Relaxed point defects in SrCaGe (Pnma)

Each is one defect in a periodic cell, named by the atoms that it adds and removes. Nearby atoms may have rearranged, and its site needn't be the most stable one. Unless it was free, the lattice is the bulk crystal's, which may come from another functional.

One Ge vacancy (Ca16Ge15Sr16, charge +1, atomic moments summing to 0.2 μB), relaxed in r2SCAN+rVV10:
47
Lattice="-8.0772 0 9.0663 -8.0772 0 -9.0663 -8.0772 -9.8667 0" pbc="T T T"
Ca -14.938 -8.632 -8.405
Sr -12.386 -6.059 -7.383
Sr -8.26 -1.21 -6.172
Ge -13.921 -8.626 -5.541
Ge -13.99 -3.708 -5.483
Ca -10.912 -3.692 -5.209
Ca -13.283 -6.178 -3.836
Ca -13.312 -1.238 -3.847
Ca -5.214 -1.217 -3.836
Ge -10.231 -6.165 -3.581
Ge -10.255 -1.227 -3.603
Sr -15.959 -8.631 -2.991
Sr -15.979 -3.755 -2.895
Sr -7.909 -3.644 -2.897
Sr -20.009 -8.629 -1.67
Sr -11.929 -8.631 -1.612
Sr -11.93 -3.664 -1.621
Ge -14.29 -6.168 -0.957
Ge -6.207 -1.216 -0.956
Ge -6.179 -6.153 -0.941
Ge -14.267 -1.229 -0.944
Ca -17.352 -6.262 -0.706
Ca -9.259 -6.154 -0.689
Ca -9.265 -1.14 -0.716
Ca -14.974 -8.632 0.64
Ca -14.99 -3.727 0.658
Ca -6.899 -3.673 0.658
Ge -9.944 -8.635 0.945
Ge -18.036 -3.766 0.929
Ge -9.949 -3.644 0.948
Sr -12.298 -6.167 1.605
Sr -4.216 -1.236 1.607
Sr -12.393 -1.349 1.681
Sr -8.257 -6.171 2.901
Sr -16.258 -6.056 2.99
Sr -8.181 -1.345 2.983
Ge -14.045 -8.627 3.559
Ge -13.996 -3.675 3.576
Ca -10.953 -8.627 3.826
Ca -18.955 -8.631 3.857
Ca -10.92 -3.702 3.859
Ca -13.321 -6.162 5.218
Ge -10.262 -6.184 5.474
Ge -10.226 -1.237 5.483
Sr -15.988 -8.646 6.156
Sr -11.927 -3.728 7.438
Ca -9.263 -1.246 8.379

One Sr vacancy (Ca16Ge16Sr15, charge -2), loosely relaxed in r2SCAN+rVV10:
47
Lattice="-8.0772 0 9.0663 -8.0772 0 -9.0663 -8.0772 -9.8667 0" pbc="T T T"
Ca -15.022 -8.63 -8.41
Sr -12.259 -6.234 -7.493
Sr -8.238 -1.154 -6.053
Ge -13.912 -8.62 -5.657
Ge -14.044 -3.758 -5.437
Ca -10.967 -3.812 -5.241
Ca -13.339 -1.253 -3.873
Ca -13.461 -6.312 -3.784
Ca -5.388 -1.076 -3.777
Ge -10.251 -6.22 -3.57
Ge -10.353 -1.38 -3.642
Sr -7.949 -3.772 -2.9
Sr -16.028 -3.634 -2.891
Sr -20.047 -8.638 -1.647
Sr -11.91 -8.624 -1.595
Sr -11.94 -3.677 -1.647
Ge -6.239 -6.182 -0.986
Ge -14.315 -1.201 -0.978
Ca -17.154 -6.385 -0.948
Ca -9.076 -1.016 -0.942
Ge -14.123 -6.064 -0.818
Ge -6.038 -1.32 -0.822
Ca -9.301 -6.156 -0.642
Ca -14.876 -8.637 0.566
Ca -14.975 -3.658 0.708
Ca -6.885 -3.74 0.703
Ge -17.992 -8.639 0.941
Ge -18.017 -3.812 0.896
Ge -9.93 -3.611 0.905
Ge -9.976 -8.642 1.013
Sr -12.263 -1.172 1.573
Sr -12.238 -6.145 1.736
Sr -4.155 -1.255 1.732
Sr -16.335 -6.206 2.783
Sr -8.267 -1.191 2.782
Sr -8.239 -6.223 3.01
Ge -13.972 -8.623 3.57
Ge -14.046 -3.613 3.627
Ca -10.978 -3.588 3.833
Ca -19.023 -8.636 3.857
Ca -10.802 -8.626 4.003
Ca -13.34 -6.14 5.187
Ge -10.36 -6.027 5.424
Ge -10.25 -1.195 5.5
Sr -16.004 -8.637 6.145
Sr -11.932 -3.714 7.41
Ca -9.302 -1.244 8.43

One Ca vacancy (Ca15Ge16Sr16, charge -2), relaxed in r2SCAN+rVV10:
47
Lattice="-8.0772 0 9.0663 -8.0772 0 -9.0663 -8.0772 -9.8667 0" pbc="T T T"
Sr -12.454 -6.33 -7.446
Sr -8.14 -0.946 -6.345
Ge -13.981 -3.718 -5.52
Ge -13.905 -8.635 -5.321
Ca -10.887 -3.701 -5.278
Ca -13.291 -1.285 -3.871
Ca -13.282 -6.148 -3.837
Ca -5.203 -1.258 -3.83
Ge -10.198 -6.147 -3.56
Ge -10.207 -1.237 -3.636
Sr -15.982 -8.637 -2.878
Sr -15.987 -3.743 -2.919
Sr -7.911 -3.664 -2.926
Sr -11.965 -8.633 -1.652
Sr -11.933 -3.7 -1.629
Sr -20.201 -8.632 -1.542
Ge -6.174 -6.053 -1.028
Ge -14.246 -1.333 -1.02
Ge -14.308 -6.18 -0.944
Ge -6.234 -1.202 -0.937
Ca -17.394 -6.187 -0.689
Ca -9.195 -6.21 -0.667
Ca -9.32 -1.22 -0.683
Ca -14.947 -8.631 0.71
Ca -14.974 -3.711 0.666
Ca -6.9 -3.69 0.669
Ge -18.026 -3.702 0.906
Ge -9.948 -3.725 0.914
Ge -18.058 -8.642 0.967
Ge -10.134 -8.64 0.961
Sr -12.276 -6.172 1.607
Sr -4.189 -1.231 1.608
Sr -12.442 -1.097 1.619
Sr -8.138 -6.449 2.735
Sr -16.32 -6.178 2.912
Sr -8.25 -1.218 2.914
Ge -13.978 -3.658 3.548
Ge -14.068 -8.625 3.648
Ca -10.885 -3.699 3.795
Ca -18.949 -8.633 3.928
Ca -11.015 -8.636 3.89
Ca -13.287 -6.115 5.192
Ge -10.206 -6.184 5.426
Ge -10.201 -1.271 5.508
Sr -15.868 -8.631 6.373
Sr -11.931 -3.693 7.431
Ca -9.198 -1.193 8.399

One interstitial Ge atom (Ca16Ge17Sr16, charge +2), relaxed in r2SCAN+rVV10:
49
Lattice="-8.0772 0 9.0663 -8.0772 0 -9.0663 -8.0772 -9.8667 0" pbc="T T T"
Ca -15.053 -8.548 -8.433
Sr -12.292 -6.145 -7.451
Sr -8.273 -1.219 -6.247
Ge -14.011 -8.616 -5.5
Ge -14.008 -3.694 -5.477
Ca -10.941 -3.694 -5.225
Ca -13.296 -6.173 -3.869
Ca -13.299 -1.23 -3.851
Ca -5.174 -1.215 -3.865
Ge -10.19 -6.129 -3.605
Ge -10.203 -1.282 -3.588
Sr -7.855 -3.701 -2.974
Sr -15.976 -8.685 -2.915
Sr -15.962 -3.705 -2.9
Sr -11.943 -8.668 -1.665
Sr -20.01 -8.592 -1.652
Sr -12.027 -3.709 -1.661
Ge -14.285 -6.218 -0.989
Ge -6.253 -6.102 -0.994
Ge -6.245 -1.288 -0.988
Ge -14.297 -1.138 -0.969
Ca -17.34 -6.173 -0.705
Ca -9.334 -6.179 -0.707
Ca -9.328 -1.246 -0.703
Ca -15.04 -8.707 0.624
Ca -15.004 -3.687 0.557
Ca -6.881 -3.707 0.706
Ge -18.029 -8.622 0.938
Ge -18.03 -3.706 0.949
Ge -9.972 -8.657 0.951
Ge -9.882 -3.719 1.108
Ge -12.308 -3.699 1.342
Sr -12.379 -6.647 1.64
Sr -4.217 -1.258 1.624
Sr -12.361 -0.748 1.643
Sr -16.348 -6.18 2.806
Sr -8.249 -6.204 2.968
Sr -8.246 -1.191 2.951
Ge -13.801 -3.691 3.458
Ge -13.998 -8.661 3.558
Ca -10.873 -8.696 3.901
Ca -18.942 -8.568 3.898
Ca -10.808 -3.697 4.006
Ca -13.256 -6.188 5.203
Ge -10.239 -6.219 5.514
Ge -10.23 -1.188 5.505
Sr -15.962 -8.601 6.142
Sr -11.947 -3.702 7.471
Ca -9.268 -1.224 8.36

One interstitial Ge atom (Ca16Ge17Sr16, charge +4), loosely relaxed in r2SCAN+rVV10:
49
Lattice="-8.0772 0 9.0663 -8.0772 0 -9.0663 -8.0772 -9.8667 0" pbc="T T T"
Ca -14.814 -8.623 -8.26
Sr -12.3 -6.236 -7.354
Sr -8.142 -1.244 -5.913
Ge -13.934 -3.623 -5.5
Ge -13.962 -8.552 -5.399
Ca -10.823 -3.689 -5.192
Ca -13.385 -5.993 -3.869
Ca -5.188 -1.235 -3.863
Ca -13.237 -1.25 -3.822
Ge -10.21 -6.135 -3.542
Ge -10.214 -1.252 -3.508
Sr -15.945 -8.591 -2.882
Sr -7.854 -3.767 -2.861
Sr -16.111 -3.487 -2.725
Sr -12.087 -8.21 -1.789
Sr -19.919 -8.599 -1.601
Sr -11.832 -3.745 -1.603
Ca -2.921 -1.21 -1.08
Ge -6.137 -6.236 -0.891
Ge -14.223 -6.102 -0.887
Ge -14.164 -1.228 -0.892
Ge -6.013 -1.229 -0.937
Ca -17.212 -6.162 -0.674
Ca -9.12 -6.186 -0.663
Ca -9.15 -1.245 -0.675
Ge -16.46 -1.239 0.044
Ca -14.884 -8.648 0.686
Ca -6.804 -3.707 0.67
Ge -17.847 -3.364 0.724
Ge -9.764 -8.99 0.771
Ca -14.806 -3.727 0.806
Ge -17.969 -8.605 0.967
Ge -9.884 -3.756 0.958
Sr -12.29 -6.135 1.723
Sr -12.073 -1.235 1.756
Sr -4.306 -1.239 1.855
Sr -8.194 -1.236 2.883
Sr -16.222 -6.29 2.986
Sr -8.157 -6.05 2.986
Ge -13.933 -8.715 3.582
Ge -13.964 -3.781 3.67
Ca -10.815 -8.671 3.879
Ca -18.979 -8.572 3.878
Ca -10.9 -3.774 3.867
Ca -13.363 -6.355 5.203
Ge -10.254 -1.255 5.24
Ge -10.208 -6.224 5.513
Sr -16.078 -8.864 6.325
Sr -12.067 -4.12 7.262

One interstitial Ge atom (Ca16Ge17Sr16, charge -2), loosely relaxed in r2SCAN+rVV10:
49
Lattice="-8.0772 0 9.0663 -8.0772 0 -9.0663 -8.0772 -9.8667 0" pbc="T T T"
Ca -15.016 -8.525 -8.424
Sr -12.17 -6.211 -7.417
Sr -8.183 -1.236 -6.205
Ge -13.959 -8.641 -5.508
Ge -13.756 -3.664 -5.326
Ca -10.761 -3.666 -5.265
Ca -13.236 -6.235 -3.894
Ca -5.192 -1.214 -3.854
Ca -13.265 -1.099 -3.877
Ge -10.162 -6.159 -3.596
Ge -10.178 -1.184 -3.589
Sr -16.059 -3.66 -3.043
Sr -15.98 -8.737 -2.814
Sr -7.862 -3.671 -2.809
Sr -12.18 -3.658 -2.091
Sr -19.951 -8.622 -1.645
Sr -11.872 -8.576 -1.639
Ge -14.331 -6.255 -1.053
Ge -6.129 -6.125 -0.969
Ge -6.112 -1.206 -0.963
Ge -14.336 -1.072 -1.024
Ca -17.287 -6.116 -0.722
Ca -9.331 -5.87 -0.47
Ca -9.324 -1.48 -0.481
Ca -15.008 -8.676 0.629
Ca -14.575 -3.668 0.613
Ge -11.236 -3.681 0.558
Ca -6.419 -3.675 0.77
Ge -18.013 -8.635 0.932
Ge -9.941 -8.586 0.946
Ge -17.964 -3.683 0.909
Sr -12.363 -6.322 1.583
Ge -9.037 -3.671 1.635
Sr -4.087 -1.118 1.634
Sr -12.347 -1.037 1.596
Sr -16.269 -6.088 2.863
Sr -8.12 -1.151 3.032
Sr -8.114 -6.172 3.072
Ge -13.967 -8.568 3.548
Ge -14.12 -3.654 3.668
Ca -11.052 -3.673 3.718
Ca -18.909 -8.632 3.866
Ca -10.852 -8.572 3.869
Ca -13.281 -6.132 5.21
Ge -10.265 -6.135 5.502
Ge -10.24 -1.206 5.5
Sr -15.992 -8.488 6.257
Sr -11.852 -3.676 7.355
Ca -9.215 -1.22 8.364

One interstitial Ge atom (Ca16Ge17Sr16, charge +1, atomic moments summing to 0.4 μB), loosely relaxed in r2SCAN+rVV10:
49
Lattice="-8.0772 0 9.0663 -8.0772 0 -9.0663 -8.0772 -9.8667 0" pbc="T T T"
Ca -15.062 -8.563 -8.444
Sr -12.306 -6.144 -7.446
Sr -8.264 -1.219 -6.25
Ge -14.011 -8.594 -5.509
Ge -14.003 -3.694 -5.477
Ca -10.946 -3.697 -5.214
Ca -13.29 -6.166 -3.86
Ca -5.182 -1.199 -3.875
Ca -13.299 -1.233 -3.85
Ge -10.191 -6.137 -3.604
Ge -10.199 -1.278 -3.59
Sr -7.846 -3.706 -2.983
Sr -15.969 -8.669 -2.912
Sr -15.951 -3.705 -2.9
Sr -11.95 -8.662 -1.663
Sr -20.028 -8.602 -1.656
Sr -12.041 -3.708 -1.612
Ge -14.302 -6.245 -1.015
Ge -6.239 -6.113 -0.996
Ge -6.232 -1.286 -0.991
Ge -14.314 -1.126 -1.001
Ca -17.324 -6.164 -0.708
Ca -9.311 -6.173 -0.7
Ca -9.312 -1.25 -0.693
Ca -15.039 -8.701 0.617
Ca -14.97 -3.691 0.561
Ca -6.89 -3.708 0.705
Ge -9.981 -8.669 0.947
Ge -18.037 -8.607 0.934
Ge -18.026 -3.709 0.951
Ge -9.818 -3.722 1.13
Ge -12.28 -3.689 1.398
Sr -12.37 -6.613 1.614
Sr -4.223 -1.256 1.622
Sr -12.378 -0.773 1.615
Sr -16.332 -6.176 2.813
Sr -8.252 -1.201 2.943
Sr -8.247 -6.193 2.961
Ge -13.854 -3.689 3.507
Ge -14.004 -8.669 3.551
Ca -10.89 -8.692 3.888
Ca -18.954 -8.578 3.886
Ca -10.819 -3.697 4.015
Ca -13.266 -6.201 5.188
Ge -10.246 -6.223 5.509
Ge -10.234 -1.188 5.507
Sr -15.968 -8.61 6.147
Sr -11.962 -3.705 7.468
Ca -9.253 -1.228 8.363

One interstitial Ge atom (Ca16Ge17Sr16, charge +3, atomic moments summing to 0.4 μB), loosely relaxed in r2SCAN+rVV10:
49
Lattice="-8.0772 0 9.0663 -8.0772 0 -9.0663 -8.0772 -9.8667 0" pbc="T T T"
Ca -14.829 -8.644 -8.24
Sr -12.29 -6.226 -7.349
Sr -8.162 -1.236 -5.949
Ge -13.934 -3.628 -5.514
Ge -13.952 -8.547 -5.386
Ca -10.831 -3.692 -5.185
Ca -13.385 -5.98 -3.865
Ca -5.199 -1.237 -3.873
Ca -13.229 -1.25 -3.843
Ge -10.208 -6.133 -3.551
Ge -10.216 -1.249 -3.498
Sr -15.95 -8.601 -2.881
Sr -7.869 -3.755 -2.875
Sr -16.108 -3.441 -2.696
Sr -12.084 -8.208 -1.792
Sr -19.924 -8.612 -1.596
Sr -11.846 -3.735 -1.593
Ca -2.872 -1.223 -1.072
Ge -6.14 -6.249 -0.884
Ge -14.225 -6.087 -0.88
Ge -14.1 -1.233 -0.899
Ge -6.003 -1.227 -0.942
Ca -9.132 -6.201 -0.676
Ca -17.214 -6.149 -0.677
Ca -9.134 -1.242 -0.668
Ge -16.446 -1.242 0.001
Ca -14.884 -8.641 0.678
Ca -6.802 -3.708 0.67
Ge -17.876 -3.397 0.747
Ge -9.798 -8.96 0.785
Ca -14.826 -3.707 0.826
Ge -17.957 -8.601 0.965
Ge -9.871 -3.762 0.952
Sr -12.285 -6.134 1.721
Sr -12.079 -1.238 1.764
Sr -4.291 -1.245 1.842
Sr -8.199 -1.238 2.876
Sr -16.226 -6.288 2.995
Sr -8.156 -6.052 2.986
Ge -13.934 -8.715 3.566
Ge -13.957 -3.783 3.68
Ca -10.829 -8.667 3.886
Ca -18.964 -8.572 3.876
Ca -10.889 -3.776 3.864
Ca -13.374 -6.364 5.202
Ge -10.265 -1.255 5.223
Ge -10.211 -6.222 5.511
Sr -16.09 -8.914 6.362
Sr -12.073 -4.117 7.255

One interstitial Ge atom (Ca16Ge17Sr16, charge -1, atomic moments summing to 0.4 μB), loosely relaxed in r2SCAN+rVV10:
49
Lattice="-8.0772 0 9.0663 -8.0772 0 -9.0663 -8.0772 -9.8667 0" pbc="T T T"
Ca -15.005 -8.535 -8.425
Sr -12.168 -6.219 -7.425
Sr -8.187 -1.24 -6.212
Ge -13.963 -8.635 -5.509
Ge -13.8 -3.668 -5.333
Ca -10.79 -3.66 -5.274
Ca -13.256 -6.242 -3.887
Ca -13.265 -1.106 -3.871
Ca -5.195 -1.202 -3.837
Ge -10.171 -6.144 -3.589
Ge -10.177 -1.202 -3.577
Sr -16.021 -3.668 -2.965
Sr -15.972 -8.714 -2.841
Sr -7.837 -3.677 -2.827
Sr -12.164 -3.681 -2.089
Sr -19.971 -8.612 -1.636
Sr -11.88 -8.576 -1.632
Ge -14.327 -6.252 -1.046
Ge -6.131 -6.124 -0.969
Ge -14.311 -1.08 -1.025
Ge -6.149 -1.222 -0.949
Ca -17.286 -6.125 -0.709
Ca -9.335 -5.916 -0.497
Ca -9.341 -1.403 -0.532
Ca -15.009 -8.665 0.631
Ca -14.596 -3.666 0.603
Ge -11.288 -3.721 0.597
Ca -6.429 -3.686 0.77
Ge -18.018 -8.636 0.938
Ge -9.935 -8.592 0.95
Ge -17.956 -3.681 0.912
Ge -9.09 -3.657 1.523
Sr -12.381 -6.365 1.605
Sr -4.09 -1.124 1.635
Sr -12.351 -1.013 1.618
Sr -16.259 -6.093 2.851
Sr -8.122 -6.173 3.028
Sr -8.123 -1.124 3.028
Ge -13.957 -8.573 3.555
Ge -14.059 -3.655 3.639
Ca -11.002 -3.65 3.783
Ca -18.905 -8.624 3.875
Ca -10.834 -8.582 3.875
Ca -13.268 -6.132 5.21
Ge -10.239 -6.122 5.49
Ge -10.231 -1.204 5.507
Sr -15.973 -8.48 6.237
Sr -11.853 -3.668 7.378
Ca -9.201 -1.212 8.37

One interstitial Sr atom (Ca16Ge16Sr17, charge +2), loosely relaxed in r2SCAN+rVV10:
49
Lattice="-8.0772 0 9.0663 -8.0772 0 -9.0663 -8.0772 -9.8667 0" pbc="T T T"
Ca -15.021 -8.61 -8.405
Sr -12.318 -6.185 -7.423
Sr -8.178 -1.131 -6.147
Ge -13.976 -8.583 -5.46
Ge -13.957 -3.687 -5.424
Ca -10.847 -3.7 -5.383
Ca -13.324 -6.155 -3.837
Ca -13.329 -1.24 -3.824
Ca -5.198 -1.209 -3.834
Ge -10.171 -6.129 -3.596
Ge -10.172 -1.289 -3.597
Sr -15.958 -8.657 -2.878
Sr -15.955 -3.705 -2.87
Sr -7.843 -3.7 -2.898
Sr -11.663 -3.71 -2.146
Sr -20.037 -8.667 -1.616
Sr -11.948 -8.601 -1.621
Ge -6.195 -6.2 -0.982
Ge -6.2 -1.199 -0.967
Ge -14.243 -6.072 -0.835
Ge -14.254 -1.303 -0.823
Ca -17.424 -6.194 -0.735
Ca -9.267 -6.161 -0.655
Ca -9.282 -1.245 -0.645
Ca -15.004 -8.652 0.66
Ca -15.569 -3.706 0.74
Sr -12.772 -3.685 0.694
Ca -6.768 -3.708 0.683
Ge -18.338 -3.715 0.82
Ge -9.94 -8.692 0.978
Ge -18.014 -8.591 0.978
Ge -9.825 -3.718 0.964
Sr -4.232 -1.213 1.637
Sr -12.207 -6.626 1.799
Sr -12.226 -0.767 1.812
Sr -16.244 -6.265 2.92
Sr -8.218 -6.131 2.913
Sr -8.231 -1.251 2.91
Ge -14.01 -3.674 3.522
Ge -13.982 -8.674 3.602
Ca -10.854 -8.734 3.949
Ca -10.882 -3.697 3.869
Ca -18.915 -8.544 3.952
Ca -13.276 -6.186 5.209
Ge -10.229 -6.206 5.45
Ge -10.233 -1.217 5.457
Sr -15.955 -8.624 6.186
Sr -11.995 -3.702 7.349
Ca -9.353 -1.209 8.336

One interstitial Ca atom (Ca17Ge16Sr16, charge +2), loosely relaxed in r2SCAN+rVV10:
49
Lattice="-8.0772 0 9.0663 -8.0772 0 -9.0663 -8.0772 -9.8667 0" pbc="T T T"
Ca -15.01 -8.615 -8.407
Sr -12.321 -6.174 -7.428
Sr -8.183 -1.158 -6.165
Ge -13.979 -8.589 -5.46
Ge -13.977 -3.688 -5.435
Ca -10.871 -3.7 -5.356
Ca -13.325 -6.163 -3.836
Ca -13.328 -1.235 -3.825
Ca -5.192 -1.217 -3.841
Ge -10.182 -6.123 -3.594
Ge -10.184 -1.29 -3.599
Sr -15.966 -8.683 -2.887
Sr -15.954 -3.703 -2.878
Sr -7.852 -3.699 -2.918
Sr -11.721 -3.707 -2.074
Sr -20.025 -8.646 -1.621
Sr -11.941 -8.621 -1.63
Ge -6.209 -6.188 -0.984
Ge -6.213 -1.207 -0.969
Ge -14.183 -6.029 -0.799
Ge -14.192 -1.346 -0.787
Ca -17.396 -6.189 -0.728
Ca -9.29 -6.161 -0.659
Ca -9.304 -1.246 -0.652
Ca -15 -8.648 0.657
Ca -15.502 -3.705 0.705
Ca -6.825 -3.708 0.682
Ge -18.291 -3.714 0.845
Ca -12.736 -3.681 0.793
Ge -9.934 -8.696 0.968
Ge -18.008 -8.588 0.972
Ge -9.896 -3.719 0.952
Sr -4.235 -1.228 1.634
Sr -12.21 -6.614 1.788
Sr -12.224 -0.774 1.801
Sr -16.253 -6.24 2.905
Sr -8.224 -6.152 2.914
Sr -8.233 -1.235 2.913
Ge -13.976 -3.678 3.494
Ge -13.985 -8.669 3.602
Ca -10.857 -8.734 3.936
Ca -18.919 -8.537 3.943
Ca -10.877 -3.698 3.865
Ca -13.268 -6.181 5.205
Ge -10.22 -6.21 5.461
Ge -10.224 -1.213 5.465
Sr -15.962 -8.601 6.178
Sr -11.988 -3.7 7.374
Ca -9.323 -1.215 8.34

Ge in place of one Sr atom (Ca16Ge17Sr15, charge -2), relaxed in r2SCAN+rVV10:
48
Lattice="-8.0772 0 9.0663 -8.0772 0 -9.0663 -8.0772 -9.8667 0" pbc="T T T"
Ca -14.914 -8.629 -8.454
Sr -12.18 -6.247 -7.46
Sr -8.193 -0.845 -5.892
Ge -13.729 -8.626 -5.689
Ge -13.975 -3.763 -5.389
Ca -10.858 -3.717 -5.212
Ca -13.44 -1.214 -3.878
Ca -13.344 -6.286 -3.782
Ca -5.255 -1.112 -3.777
Ge -10.427 -1.163 -3.631
Ge -10.192 -6.148 -3.538
Ge -17.054 -8.616 -3.375
Sr -15.949 -3.68 -2.82
Sr -7.868 -3.722 -2.828
Sr -19.998 -8.625 -1.635
Sr -11.891 -8.618 -1.567
Sr -11.937 -3.595 -1.622
Ca -17.1 -6.538 -0.955
Ge -6.224 -6.17 -0.975
Ge -14.295 -1.214 -0.967
Ca -9.015 -0.852 -0.974
Ge -14.111 -5.998 -0.824
Ge -6.023 -1.39 -0.831
Ca -9.28 -6.124 -0.606
Ca -14.81 -8.637 0.555
Ca -6.918 -3.814 0.796
Ca -15.01 -3.581 0.794
Ge -9.924 -8.643 0.942
Ge -18.028 -3.83 0.902
Ge -9.937 -3.579 0.916
Ge -17.949 -8.633 1.043
Sr -12.186 -1.158 1.61
Sr -12.263 -5.986 1.667
Sr -4.177 -1.414 1.669
Sr -16.34 -6.213 2.771
Sr -8.275 -1.186 2.766
Sr -8.201 -6.548 3.174
Ge -14.116 -8.626 3.555
Ca -11.14 -8.634 3.664
Ge -13.975 -3.622 3.668
Ca -18.914 -8.634 3.919
Ca -10.853 -3.685 3.852
Ca -13.439 -6.185 5.178
Ge -10.436 -6.241 5.454
Ge -10.187 -1.268 5.512
Sr -16.01 -8.635 6.211
Sr -11.935 -3.799 7.437
Ca -9.285 -1.274 8.458

Ge in place of one Sr atom (Ca16Ge17Sr15, charge -4), relaxed in r2SCAN+rVV10:
48
Lattice="-8.0772 0 9.0663 -8.0772 0 -9.0663 -8.0772 -9.8667 0" pbc="T T T"
Ca -14.971 -8.7 -8.429
Sr -12.252 -6.304 -7.45
Ge -13.707 -8.745 -5.768
Sr -8.229 -0.877 -5.828
Ge -14.057 -3.851 -5.455
Ca -11.012 -3.926 -5.197
Ca -13.42 -1.337 -3.857
Ca -5.214 -1.144 -3.816
Ca -13.745 -6.52 -3.703
Ge -10.5 -1.508 -3.654
Ge -16.667 -7.687 -3.452
Ge -10.199 -6.272 -3.511
Sr -16.062 -3.837 -2.94
Sr -8.038 -3.698 -2.799
Sr -19.954 -8.557 -1.701
Sr -11.852 -8.638 -1.563
Sr -11.921 -3.702 -1.594
Ca -8.743 -0.275 -1.588
Ge -14.296 -1.239 -0.973
Ge -6.258 -6.213 -0.915
Ca -17.058 -6.384 -0.841
Ge -5.974 -1.315 -0.837
Ge -14.019 -6.002 -0.652
Ca -9.31 -6.21 -0.601
Ca -14.753 -8.618 0.658
Ca -6.919 -3.762 0.707
Ca -14.95 -3.593 0.816
Ge -18.028 -3.854 0.935
Ge -9.961 -8.722 1.034
Ge -17.902 -8.64 0.964
Ge -9.932 -3.734 0.994
Sr -12.086 -1.149 1.433
Sr -12.206 -6.101 1.828
Sr -4.098 -1.366 1.767
Sr -8.287 -1.239 2.66
Sr -16.324 -6.214 2.801
Sr -8.256 -6.31 2.962
Ge -14.026 -8.669 3.618
Ge -14.068 -3.63 3.734
Ca -10.986 -3.581 3.838
Ca -18.916 -8.664 3.878
Ca -10.913 -8.663 4.002
Ca -13.521 -6.172 5.24
Ge -10.566 -6.002 5.476
Ge -10.167 -1.246 5.512
Sr -16.008 -8.727 6.185
Sr -11.956 -3.787 7.449
Ca -9.271 -1.329 8.467

Ge in place of one Sr atom (Ca16Ge17Sr15, charge -6), loosely relaxed in r2SCAN+rVV10:
48
Lattice="-8.0772 0 9.0663 -8.0772 0 -9.0663 -8.0772 -9.8667 0" pbc="T T T"
Ca -15.059 -8.629 -8.41
Sr -12.213 -6.355 -7.608
Sr -8.258 -1.1 -5.901
Ge -13.75 -8.626 -5.802
Ge -14.141 -3.797 -5.371
Ca -11.09 -3.932 -5.204
Ca -18.647 -8.62 -4.749
Ca -13.465 -1.263 -3.846
Ge -15.641 -8.655 -3.721
Ca -13.522 -6.367 -3.699
Ca -5.428 -1.017 -3.713
Ge -10.594 -1.555 -3.637
Ge -10.266 -6.27 -3.51
Sr -8.039 -3.78 -2.855
Sr -16.151 -3.589 -2.868
Sr -11.963 -8.628 -1.566
Sr -11.947 -3.608 -1.552
Sr -20.126 -8.659 -1.497
Ca -16.815 -6.814 -1.505
Ca -8.708 -0.565 -1.536
Ge -6.338 -6.188 -0.979
Ge -14.398 -1.227 -0.97
Ge -13.998 -5.981 -0.655
Ca -9.378 -6.158 -0.566
Ge -5.911 -1.416 -0.645
Ca -14.748 -8.634 0.606
Ca -6.921 -3.808 0.764
Ca -15.01 -3.602 0.759
Ge -17.848 -8.611 0.863
Ge -18.059 -3.749 0.996
Ge -9.961 -3.657 1.004
Ge -10.02 -8.637 1.105
Sr -12.252 -1.084 1.506
Sr -12.186 -6.163 1.885
Sr -4.111 -1.253 1.906
Sr -16.343 -6.19 2.612
Sr -8.295 -1.212 2.591
Sr -8.235 -6.307 3.174
Ge -14.026 -8.609 3.612
Ge -14.135 -3.582 3.687
Ca -18.931 -8.633 3.826
Ca -11.083 -3.481 3.85
Ca -13.448 -6.117 5.229
Ge -10.563 -5.833 5.436
Ge -10.264 -1.139 5.542
Sr -16.037 -8.628 6.154
Sr -11.94 -3.761 7.503
Ca -9.377 -1.226 8.521

Ge in place of one Sr atom (Ca16Ge17Sr15, charge -1, atomic moments summing to 0.4 μB), relaxed in r2SCAN+rVV10:
48
Lattice="-8.0772 0 9.0663 -8.0772 0 -9.0663 -8.0772 -9.8667 0" pbc="T T T"
Ca -14.938 -8.631 -8.457
Sr -12.2 -6.203 -7.433
Sr -8.191 -0.957 -5.996
Ge -13.837 -8.627 -5.628
Ge -13.962 -3.746 -5.401
Ca -10.86 -3.716 -5.214
Ca -13.401 -1.2 -3.88
Ca -13.365 -6.268 -3.761
Ca -5.284 -1.13 -3.757
Ge -10.337 -1.122 -3.657
Ge -10.213 -6.15 -3.541
Ge -16.954 -8.613 -3.26
Sr -15.936 -3.662 -2.837
Sr -7.849 -3.747 -2.841
Sr -19.996 -8.631 -1.641
Sr -11.897 -8.621 -1.557
Sr -11.939 -3.621 -1.612
Ge -6.203 -6.168 -0.971
Ge -14.279 -1.213 -0.968
Ca -17.136 -6.467 -0.894
Ca -9.042 -0.919 -0.92
Ge -14.128 -6.01 -0.829
Ge -6.037 -1.379 -0.83
Ca -9.276 -6.133 -0.624
Ca -14.871 -8.633 0.522
Ca -6.909 -3.781 0.773
Ca -14.995 -3.614 0.77
Ge -9.917 -8.642 0.94
Ge -18.017 -3.814 0.912
Ge -9.931 -3.598 0.917
Ge -18.024 -8.635 1.046
Sr -12.196 -1.2 1.633
Sr -12.266 -6.021 1.655
Sr -4.176 -1.377 1.658
Sr -16.348 -6.214 2.802
Sr -8.288 -1.186 2.794
Sr -8.19 -6.435 3.076
Ge -14.09 -8.627 3.532
Ca -11.096 -8.63 3.675
Ge -13.969 -3.639 3.658
Ca -10.861 -3.685 3.846
Ca -18.957 -8.633 3.94
Ca -13.403 -6.201 5.181
Ge -10.349 -6.279 5.428
Ge -10.214 -1.269 5.508
Sr -16.013 -8.638 6.193
Sr -11.935 -3.77 7.445
Ca -9.285 -1.265 8.438
